Monoclinic TaNbPt2Pd8 from first principles

TaNbPt2Pd8 was modelled from NbPtPd4 (Cmmm; itself a constructed crystal) by replacing 50% of the Nb by Ta in an ordered pattern.

Structure relaxed by r2SCAN in our DFT code. Relaxed separately: the hybrid HSE06 (our DFT code) and PBEsol (our DFT code).

Computing times, on virtual CPUs of a shared AMD EPYC server
Method | k-points | One run
r2SCAN (our DFT code) | 6×6×6 | 2.7 min on 1 CPU
PBEsol (our DFT code) | 6×6×6 | 77 s on 1 CPU
r2SCAN-L (VASP) | 6×6×6 | not given
r2SCAN+rVV10 (our DFT code) | 6×6×6 | 89 s on 1 CPU
HSE06 (our DFT code) | 6×6×6 | 1.8 min on 8 CPUs
One run is the wall time to compute the 12-atom cell from scratch, at fixed geometry with those k-points, plus any analysis of its bands, orbitals and charges, which differs between methods.

HSE06 tends to make a metal's bands too wide and its moments too large, so a GGA is often nearer to measurement. The density of states is a broadened average over interpolated bands, and can be 20% or more from the value at the Fermi level itself.

The crystal is monoclinic (C2/m). Its primitive cell in POSCAR format:
TaNbPt2Pd8
1.0
3.9348 0.0003 3.9752
-3.9348 -0.0003 3.9752
1.967 -5.858 0
Ta Nb Pd Pt
1 1 8 2
Direct
0 0 0
0.5 0.5 0
0.1694 0.8306 0.3206
0.6703 0.3297 0.321
0.3297 0.6703 0.679
0.8306 0.1694 0.6794
0.3318 0.1671 0.6703
0.8329 0.6682 0.6703
0.6682 0.8329 0.3297
0.1671 0.3318 0.3297
0.5 0 0
0 0.5 0

At 0 K, r2SCAN finds no imaginary vibration at the zone centre.

Property | Method and value
Formation energy (eV/atom) | r2SCAN gives −0.441, HSE06 gives −0.543, PBEsol gives −0.441
Volume per atom (Å³) | r2SCAN gives 15.27, HSE06 gives 15.21, PBEsol gives 14.96
Bulk modulus (GPa) | PBEsol gives 225
Density of states within 0.4 eV of E_F (states/eV per atom) | r2SCAN gives 0.60, HSE06 gives 0.42, PBEsol gives 0.66
Shear modulus (GPa) | PBEsol gives 91
Debye temperature from elasticity (K) | PBEsol gives 345

It has no band gap in r2SCAN. It has none in HSE06 either.